Relaxed structures from a DFT study of SiH2I adsorbed on Ni/Si-terminated NiSi(111) precovered with 1.9 (Cp) per nm²

They can include metastable forms and reference structures, such as a clean host or a free molecule. Learned potentials proposed many of the starting structures, and made any amorphous part.

A slab (C15H17INi56Si65), relaxed in rev-vdW-DF2 with the first 68 atoms held:
154
Lattice="12.7812 0 0 -2.3901 12.0786 0 0 0 25" pbc="T T F"
Si 12.391 1.375 6
Si 5.402 4.395 6
Si 11.195 7.415 6
Si 4.207 10.434 6
Ni 7.761 0.351 6.214
Ni 0.773 3.371 6.214
Ni 6.566 6.391 6.214
Ni -0.422 9.41 6.214
Si 2.795 2.331 6.349
Si 8.588 5.351 6.349
Si 1.6 8.37 6.349
Si 7.393 11.39 6.349
Si 8.068 2.721 6.425
Si 1.08 5.741 6.425
Si 6.873 8.76 6.425
Si -0.115 11.78 6.425
Ni 10.09 1.681 6.56
Ni 3.102 4.701 6.56
Ni 8.895 7.721 6.56
Ni 1.907 10.74 6.56
Si 5.46 0.657 6.774
Si 11.253 3.677 6.774
Si 4.265 6.697 6.774
Si 10.058 9.716 6.774
Ni 4.741 2.824 7.511
Ni 10.534 5.844 7.511
Ni 3.546 8.863 7.511
Ni 9.339 11.883 7.511
Ni 1.213 1.257 7.78
Ni 7.007 4.277 7.78
Ni 0.018 7.296 7.78
Ni 5.811 10.316 7.78
Si 7.483 0.404 8.517
Si 0.494 3.424 8.517
Si 6.288 6.443 8.517
Si -0.701 9.463 8.517
Ni 8.646 2.4 8.731
Ni 1.658 5.42 8.731
Ni 7.451 8.439 8.731
Ni 0.463 11.459 8.731
Si 10.668 1.36 8.866
Si 3.16 1.75 8.942
Si 3.68 4.379 8.866
Si 8.953 4.77 8.942
Si 9.473 7.399 8.866
Si 1.965 7.789 8.942
Si 2.485 10.419 8.866
Si 7.758 10.809 8.942
Ni 5.182 0.71 9.077
Ni 10.975 3.73 9.077
Ni 3.987 6.749 9.077
Ni 9.78 9.769 9.077
Si 6.345 2.706 9.291
Si -0.643 5.725 9.291
Si 5.15 8.745 9.291
Si -1.838 11.765 9.291
Ni -0.167 1.853 10.028
Ni 5.627 4.873 10.028
Ni -1.362 7.892 10.028
Ni 4.432 10.912 10.028
Ni 9.087 0.286 10.296
Ni 2.099 3.305 10.296
Ni 7.892 6.325 10.296
Ni 0.903 9.345 10.296
Si 8.368 2.453 11.033
Si 1.38 5.472 11.033
Si 7.173 8.492 11.033
Si 0.185 11.512 11.033
Ni 3.735 1.45 11.253
Ni 9.522 4.466 11.251
Ni 2.559 7.493 11.264
Ni 8.33 10.514 11.271
Si 5.746 0.389 11.392
Si 11.045 0.771 11.417
Si 11.544 3.413 11.376
Si 4.594 6.423 11.396
Si 9.849 6.81 11.444
Si 10.339 9.435 11.409
Si 2.848 9.855 11.416
Si 4.062 3.788 11.46
Ni 6.086 2.732 11.581
Ni -0.9 5.747 11.569
Ni 4.867 8.767 11.562
Ni -2.102 11.781 11.567
Si 0.276 7.753 11.73
Si 1.463 1.724 11.815
Si 7.232 4.763 11.838
Si 6.058 10.761 11.848
Ni 7.657 0.872 12.608
Ni 0.667 3.91 12.612
Ni 6.526 6.934 12.611
Ni -0.544 9.946 12.599
Ni 9.929 2.329 12.767
Ni 2.966 5.385 12.781
Ni 8.772 8.39 12.808
Ni 1.729 11.397 12.798
Ni 11.595 0.382 13.616
Si 3.444 1.407 13.64
Si 9.237 4.387 13.622
Si 2.175 7.414 13.646
Ni 3.301 9.457 13.61
Ni 4.638 3.44 13.688
Ni 10.463 6.389 13.654
Si 8.025 10.433 13.669
Si 11.816 2.733 13.931
Si 4.871 5.857 13.94
Ni -0.11 7.709 13.883
Si 5.277 8.41 13.937
Si 3.646 11.771 13.929
Ni 1.111 1.738 14.037
Si 6.813 2.515 14.043
Si 10.649 8.717 14.05
Si -1.401 11.588 13.991
Ni 6.897 4.777 14.113
Si -0.174 5.505 14.075
Ni 5.691 10.669 14.091
Si 9.382 0.654 14.191
Si 2.409 3.724 14.197
Si 8.287 6.722 14.219
Si 1.099 9.718 14.237
C 6.214 0.349 15.739
C 7.169 1.576 15.74
C 12.026 3.353 15.75
C -1.087 10.75 15.725
C 0.19 4.589 15.769
H 6.747 4.63 15.785
C 10.77 9.506 15.835
C 8.605 0.984 15.914
C 1.636 4.017 15.929
C 0.35 10.19 15.967
C 0.113 2.196 16.166
Si 7.403 6.021 16.219
H 9.771 9.735 16.239
C 4.667 11.276 16.221
H 5.267 0.506 16.273
C 1.433 2.561 16.265
H 11.095 3.483 16.318
C 5.987 11.626 16.314
H 12.487 1.224 16.447
H 4.251 10.313 16.517
H 1.005 10.909 16.486
H -1.328 11.476 16.524
H 9.238 1.562 16.603
H 2.233 1.919 16.638
H 6.942 2.263 16.574
H 2.266 4.575 16.636
H -0.052 5.265 16.607
C -1.198 8.535 16.641
C 0.094 8.914 16.72
H 6.777 10.983 16.708
H 6.295 6.708 16.951
H 11.171 7.605 17.04
H 0.891 8.341 17.2
I 9.017 5.189 17.938

A slab (C15H17INi56Si65), relaxed in rev-vdW-DF2 with the first 68 atoms held:
154
Lattice="12.7812 0 0 -2.3901 12.0786 0 0 0 25" pbc="T T F"
Si 12.391 1.375 6
Si 5.402 4.395 6
Si 11.195 7.415 6
Si 4.207 10.434 6
Ni 7.761 0.351 6.214
Ni 0.773 3.371 6.214
Ni 6.566 6.391 6.214
Ni -0.422 9.41 6.214
Si 2.795 2.331 6.349
Si 8.588 5.351 6.349
Si 1.6 8.37 6.349
Si 7.393 11.39 6.349
Si 8.068 2.721 6.425
Si 1.08 5.741 6.425
Si 6.873 8.76 6.425
Si -0.115 11.78 6.425
Ni 10.09 1.681 6.56
Ni 3.102 4.701 6.56
Ni 8.895 7.721 6.56
Ni 1.907 10.74 6.56
Si 5.46 0.657 6.774
Si 11.253 3.677 6.774
Si 4.265 6.697 6.774
Si 10.058 9.716 6.774
Ni 4.741 2.824 7.511
Ni 10.534 5.844 7.511
Ni 3.546 8.863 7.511
Ni 9.339 11.883 7.511
Ni 1.213 1.257 7.78
Ni 7.007 4.277 7.78
Ni 0.018 7.296 7.78
Ni 5.811 10.316 7.78
Si 7.483 0.404 8.517
Si 0.494 3.424 8.517
Si 6.288 6.443 8.517
Si -0.701 9.463 8.517
Ni 8.646 2.4 8.731
Ni 1.658 5.42 8.731
Ni 7.451 8.439 8.731
Ni 0.463 11.459 8.731
Si 10.668 1.36 8.866
Si 3.16 1.75 8.942
Si 3.68 4.379 8.866
Si 8.953 4.77 8.942
Si 9.473 7.399 8.866
Si 1.965 7.789 8.942
Si 2.485 10.419 8.866
Si 7.758 10.809 8.942
Ni 5.182 0.71 9.077
Ni 10.975 3.73 9.077
Ni 3.987 6.749 9.077
Ni 9.78 9.769 9.077
Si 6.345 2.706 9.291
Si -0.643 5.725 9.291
Si 5.15 8.745 9.291
Si -1.838 11.765 9.291
Ni -0.167 1.853 10.028
Ni 5.627 4.873 10.028
Ni -1.362 7.892 10.028
Ni 4.432 10.912 10.028
Ni 9.087 0.286 10.296
Ni 2.099 3.305 10.296
Ni 7.892 6.325 10.296
Ni 0.903 9.345 10.296
Si 8.368 2.453 11.033
Si 1.38 5.472 11.033
Si 7.173 8.492 11.033
Si 0.185 11.512 11.033
Ni 3.733 1.453 11.249
Ni 9.534 4.471 11.268
Ni 2.536 7.494 11.274
Ni 8.333 10.513 11.266
Si 5.761 0.413 11.378
Si 11.047 0.764 11.426
Si 11.539 3.399 11.387
Si 4.569 6.412 11.405
Si 9.853 6.801 11.429
Si 10.334 9.435 11.391
Si 2.853 9.858 11.398
Si 4.064 3.789 11.492
Ni 6.094 2.749 11.607
Ni -0.903 5.736 11.566
Ni 4.868 8.765 11.559
Ni -2.098 11.78 11.566
Si 7.249 4.751 11.748
Si 1.464 1.722 11.82
Si 0.247 7.761 11.82
Si 6.061 10.758 11.847
Ni 7.665 0.867 12.613
Ni 0.664 3.906 12.611
Ni 6.499 6.924 12.557
Ni -0.544 9.944 12.61
Ni 9.926 2.314 12.778
Ni 2.968 5.398 12.793
Ni 8.744 8.326 12.789
Ni 1.752 11.429 12.763
Ni 11.61 0.344 13.628
Si 3.448 1.415 13.642
Ni 10.412 6.377 13.629
Si 2.194 7.426 13.648
Ni 3.325 9.462 13.585
Ni 4.639 3.444 13.73
Si 9.182 4.356 13.669
Si 8.025 10.393 13.662
Si 11.819 2.702 13.931
Ni 6.857 4.719 13.907
Si 5.291 8.379 13.929
Si 10.613 8.742 13.938
Si 3.66 11.778 13.924
Ni 1.117 1.716 14.047
Si 4.898 5.841 14.016
Si -1.385 11.562 14.047
Si 6.854 2.511 14.092
Si -0.207 5.509 14.055
Ni -0.097 7.747 14.064
Ni 5.691 10.646 14.089
Si 9.393 0.623 14.194
Si 2.403 3.731 14.197
Si 8.164 6.616 14.226
Si 1.161 9.787 14.191
C 6.228 0.322 15.744
C 12.015 3.339 15.743
C 10.814 9.39 15.749
C 7.194 1.542 15.766
C 0.164 4.585 15.755
C -1.041 10.637 15.755
C 8.626 0.933 15.925
C 1.615 4.029 15.922
C 0.41 10.08 15.926
C 0.112 2.195 16.178
C -1.094 8.249 16.202
C 4.672 11.235 16.21
H 5.282 0.479 16.282
C 1.426 2.576 16.277
H 11.078 3.466 16.305
C 0.219 8.629 16.295
H 9.874 9.514 16.305
C 5.997 11.57 16.305
H 12.497 1.221 16.469
Si 7.667 6.99 16.494
H 11.286 7.281 16.507
H 4.248 10.273 16.501
H 9.264 1.496 16.623
H 6.976 2.217 16.612
H 2.24 4.601 16.623
H -0.085 5.254 16.598
H 1.032 10.658 16.627
H -1.287 11.31 16.596
H 2.234 1.948 16.656
H 1.027 8.002 16.676
H 6.78 10.916 16.693
H 6.245 6.779 16.905
H 8.111 8.31 17.054
I 8.971 5.295 17.814

A slab (C15H17INi56Si65), relaxed in rev-vdW-DF2 with the first 68 atoms held:
154
Lattice="12.7812 0 0 -2.3901 12.0786 0 0 0 25" pbc="T T F"
Si 12.391 1.375 6
Si 5.402 4.395 6
Si 11.195 7.415 6
Si 4.207 10.434 6
Ni 7.761 0.351 6.214
Ni 0.773 3.371 6.214
Ni 6.566 6.391 6.214
Ni -0.422 9.41 6.214
Si 2.795 2.331 6.349
Si 8.588 5.351 6.349
Si 1.6 8.37 6.349
Si 7.393 11.39 6.349
Si 8.068 2.721 6.425
Si 1.08 5.741 6.425
Si 6.873 8.76 6.425
Si -0.115 11.78 6.425
Ni 10.09 1.681 6.56
Ni 3.102 4.701 6.56
Ni 8.895 7.721 6.56
Ni 1.907 10.74 6.56
Si 5.46 0.657 6.774
Si 11.253 3.677 6.774
Si 4.265 6.697 6.774
Si 10.058 9.716 6.774
Ni 4.741 2.824 7.511
Ni 10.534 5.844 7.511
Ni 3.546 8.863 7.511
Ni 9.339 11.883 7.511
Ni 1.213 1.257 7.78
Ni 7.007 4.277 7.78
Ni 0.018 7.296 7.78
Ni 5.811 10.316 7.78
Si 7.483 0.404 8.517
Si 0.494 3.424 8.517
Si 6.288 6.443 8.517
Si -0.701 9.463 8.517
Ni 8.646 2.4 8.731
Ni 1.658 5.42 8.731
Ni 7.451 8.439 8.731
Ni 0.463 11.459 8.731
Si 10.668 1.36 8.866
Si 3.16 1.75 8.942
Si 3.68 4.379 8.866
Si 8.953 4.77 8.942
Si 9.473 7.399 8.866
Si 1.965 7.789 8.942
Si 2.485 10.419 8.866
Si 7.758 10.809 8.942
Ni 5.182 0.71 9.077
Ni 10.975 3.73 9.077
Ni 3.987 6.749 9.077
Ni 9.78 9.769 9.077
Si 6.345 2.706 9.291
Si -0.643 5.725 9.291
Si 5.15 8.745 9.291
Si -1.838 11.765 9.291
Ni -0.167 1.853 10.028
Ni 5.627 4.873 10.028
Ni -1.362 7.892 10.028
Ni 4.432 10.912 10.028
Ni 9.087 0.286 10.296
Ni 2.099 3.305 10.296
Ni 7.892 6.325 10.296
Ni 0.903 9.345 10.296
Si 8.368 2.453 11.033
Si 1.38 5.472 11.033
Si 7.173 8.492 11.033
Si 0.185 11.512 11.033
Ni 3.73 1.448 11.251
Ni 9.53 4.472 11.269
Ni 2.554 7.494 11.27
Ni 8.329 10.51 11.268
Si 5.745 0.399 11.391
Si 11.045 0.767 11.418
Si 11.539 3.405 11.384
Si 4.578 6.408 11.41
Si 10.325 9.422 11.42
Si 2.849 9.857 11.413
Si 4.063 3.785 11.492
Si 9.848 6.805 11.451
Ni 6.091 2.744 11.605
Ni -0.902 5.744 11.571
Ni 4.865 8.766 11.559
Ni -2.103 11.774 11.565
Si 7.242 4.752 11.749
Si 0.271 7.751 11.733
Si 1.459 1.724 11.816
Si 6.06 10.758 11.853
Ni 7.656 0.863 12.61
Ni 0.657 3.908 12.613
Ni 6.504 6.928 12.564
Ni -0.55 9.937 12.592
Ni 9.922 2.319 12.773
Ni 2.971 5.394 12.793
Ni 8.755 8.341 12.819
Ni 1.726 11.396 12.795
Ni 11.596 0.362 13.612
Si 3.439 1.41 13.64
Ni 3.297 9.448 13.601
Ni 4.636 3.44 13.73
Si 9.178 4.355 13.671
Ni 10.409 6.371 13.658
Si 2.165 7.407 13.653
Si 8.023 10.402 13.666
Si 11.807 2.715 13.937
Ni 6.856 4.719 13.908
Ni -0.127 7.698 13.883
Si 5.275 8.38 13.925
Si 3.645 11.767 13.926
Ni 1.108 1.734 14.036
Si 4.898 5.842 14.018
Si 10.624 8.698 14.047
Si -1.389 11.584 13.986
Si 6.847 2.51 14.09
Si -0.227 5.493 14.078
Ni 5.683 10.646 14.098
Si 9.385 0.628 14.189
Si 2.399 3.735 14.2
Si 8.167 6.617 14.238
Si 1.098 9.705 14.225
C 6.224 0.319 15.741
C -1.08 10.739 15.716
C 7.188 1.539 15.762
C 12.013 3.337 15.755
C 0.166 4.58 15.771
C 10.772 9.501 15.827
C 8.621 0.934 15.92
C 1.617 4.02 15.929
C 0.355 10.175 15.956
C 0.11 2.187 16.172
H 9.78 9.737 16.24
C 4.671 11.23 16.199
H 5.282 0.474 16.287
C 1.425 2.564 16.268
H 11.08 3.462 16.323
C 5.997 11.568 16.292
H 12.492 1.213 16.456
Si 7.697 6.953 16.517
H 4.248 10.271 16.499
H 1.012 10.889 16.479
H -1.318 11.466 16.515
H 9.257 1.497 16.619
H 2.232 1.93 16.641
H 6.971 2.214 16.607
H 2.243 4.585 16.636
H -0.08 5.255 16.609
C -1.198 8.522 16.627
C 0.097 8.895 16.703
H 6.78 10.918 16.685
H 6.256 6.861 16.906
H 11.169 7.593 17.026
H 8.249 8.215 17.114
H 0.891 8.316 17.178
I 8.832 5.116 17.793

A slab (C15H17INi56Si65), relaxed in rev-vdW-DF2 with the first 68 atoms held:
154
Lattice="12.7812 0 0 -2.3901 12.0786 0 0 0 25" pbc="T T F"
Si 12.391 1.375 6
Si 5.402 4.395 6
Si 11.195 7.415 6
Si 4.207 10.434 6
Ni 7.761 0.351 6.214
Ni 0.773 3.371 6.214
Ni 6.566 6.391 6.214
Ni -0.422 9.41 6.214
Si 2.795 2.331 6.349
Si 8.588 5.351 6.349
Si 1.6 8.37 6.349
Si 7.393 11.39 6.349
Si 8.068 2.721 6.425
Si 1.08 5.741 6.425
Si 6.873 8.76 6.425
Si -0.115 11.78 6.425
Ni 10.09 1.681 6.56
Ni 3.102 4.701 6.56
Ni 8.895 7.721 6.56
Ni 1.907 10.74 6.56
Si 5.46 0.657 6.774
Si 11.253 3.677 6.774
Si 4.265 6.697 6.774
Si 10.058 9.716 6.774
Ni 4.741 2.824 7.511
Ni 10.534 5.844 7.511
Ni 3.546 8.863 7.511
Ni 9.339 11.883 7.511
Ni 1.213 1.257 7.78
Ni 7.007 4.277 7.78
Ni 0.018 7.296 7.78
Ni 5.811 10.316 7.78
Si 7.483 0.404 8.517
Si 0.494 3.424 8.517
Si 6.288 6.443 8.517
Si -0.701 9.463 8.517
Ni 8.646 2.4 8.731
Ni 1.658 5.42 8.731
Ni 7.451 8.439 8.731
Ni 0.463 11.459 8.731
Si 10.668 1.36 8.866
Si 3.16 1.75 8.942
Si 3.68 4.379 8.866
Si 8.953 4.77 8.942
Si 9.473 7.399 8.866
Si 1.965 7.789 8.942
Si 2.485 10.419 8.866
Si 7.758 10.809 8.942
Ni 5.182 0.71 9.077
Ni 10.975 3.73 9.077
Ni 3.987 6.749 9.077
Ni 9.78 9.769 9.077
Si 6.345 2.706 9.291
Si -0.643 5.725 9.291
Si 5.15 8.745 9.291
Si -1.838 11.765 9.291
Ni -0.167 1.853 10.028
Ni 5.627 4.873 10.028
Ni -1.362 7.892 10.028
Ni 4.432 10.912 10.028
Ni 9.087 0.286 10.296
Ni 2.099 3.305 10.296
Ni 7.892 6.325 10.296
Ni 0.903 9.345 10.296
Si 8.368 2.453 11.033
Si 1.38 5.472 11.033
Si 7.173 8.492 11.033
Si 0.185 11.512 11.033
Ni 3.736 1.454 11.25
Ni 9.524 4.463 11.254
Ni 2.536 7.492 11.264
Ni 8.344 10.518 11.261
Si 5.756 0.396 11.395
Si 11.044 0.768 11.438
Si 11.534 3.398 11.39
Si 4.586 6.431 11.391
Si 9.854 6.803 11.419
Si 10.353 9.448 11.383
Si 2.849 9.859 11.419
Si 4.06 3.794 11.456
Ni 6.085 2.736 11.582
Ni -0.901 5.734 11.562
Ni 4.872 8.775 11.575
Ni -2.099 11.789 11.571
Si 1.468 1.723 11.821
Si 7.235 4.765 11.835
Si 0.247 7.767 11.819
Si 6.07 10.762 11.769
Ni 7.659 0.871 12.604
Ni 0.668 3.907 12.61
Ni 6.518 6.933 12.604
Ni -0.537 9.959 12.62
Ni 9.918 2.297 12.799
Ni 2.96 5.396 12.777
Ni 8.761 8.374 12.774
Ni 1.764 11.446 12.782
Ni 11.589 0.36 13.647
Si 3.455 1.425 13.643
Si 9.236 4.381 13.621
Ni 10.466 6.393 13.619
Si 2.201 7.44 13.638
Ni 3.323 9.48 13.621
Ni 4.632 3.465 13.68
Si 8.016 10.414 13.665
Si 11.82 2.714 13.932
Si 4.866 5.866 13.945
Si 10.634 8.76 13.936
Ni 5.686 10.624 13.934
Ni 1.118 1.723 14.047
Si 6.815 2.541 14.002
Si -0.157 5.526 14.05
Si 5.259 8.386 13.973
Si 3.677 11.76 14
Ni 6.895 4.797 14.105
Ni -0.081 7.763 14.065
Si -1.41 11.569 14.056
Si 9.338 0.594 14.23
Si 2.406 3.726 14.191
Si 8.286 6.722 14.2
Si 1.159 9.813 14.209
C 7.14 1.661 15.716
C 12.026 3.364 15.74
C 6.19 0.436 15.796
C 0.186 4.601 15.752
H 6.769 4.648 15.787
C 10.806 9.391 15.753
C -1.061 10.649 15.767
C 8.566 1.069 15.95
C 1.633 4.034 15.92
C 0.395 10.105 15.941
H 5.199 0.675 16.212
C 0.114 2.215 16.181
Si 7.413 6.045 16.211
C -1.092 8.26 16.212
C 1.43 2.584 16.28
H 11.092 3.5 16.303
C 0.216 8.654 16.313
H 9.857 9.501 16.297
H 12.489 1.245 16.473
H 9.225 1.76 16.5
H 6.913 2.385 16.521
H 11.294 7.287 16.51
H 2.263 4.603 16.619
H -0.058 5.274 16.593
H 1.012 10.69 16.64
H -1.315 11.317 16.608
C 4.596 11.494 16.556
C 5.897 11.846 16.648
H 2.232 1.948 16.66
H 1.03 8.033 16.693
H 4.174 10.553 16.915
H 6.311 6.729 16.954
H 6.68 11.236 17.105
I 9.065 5.25 17.917
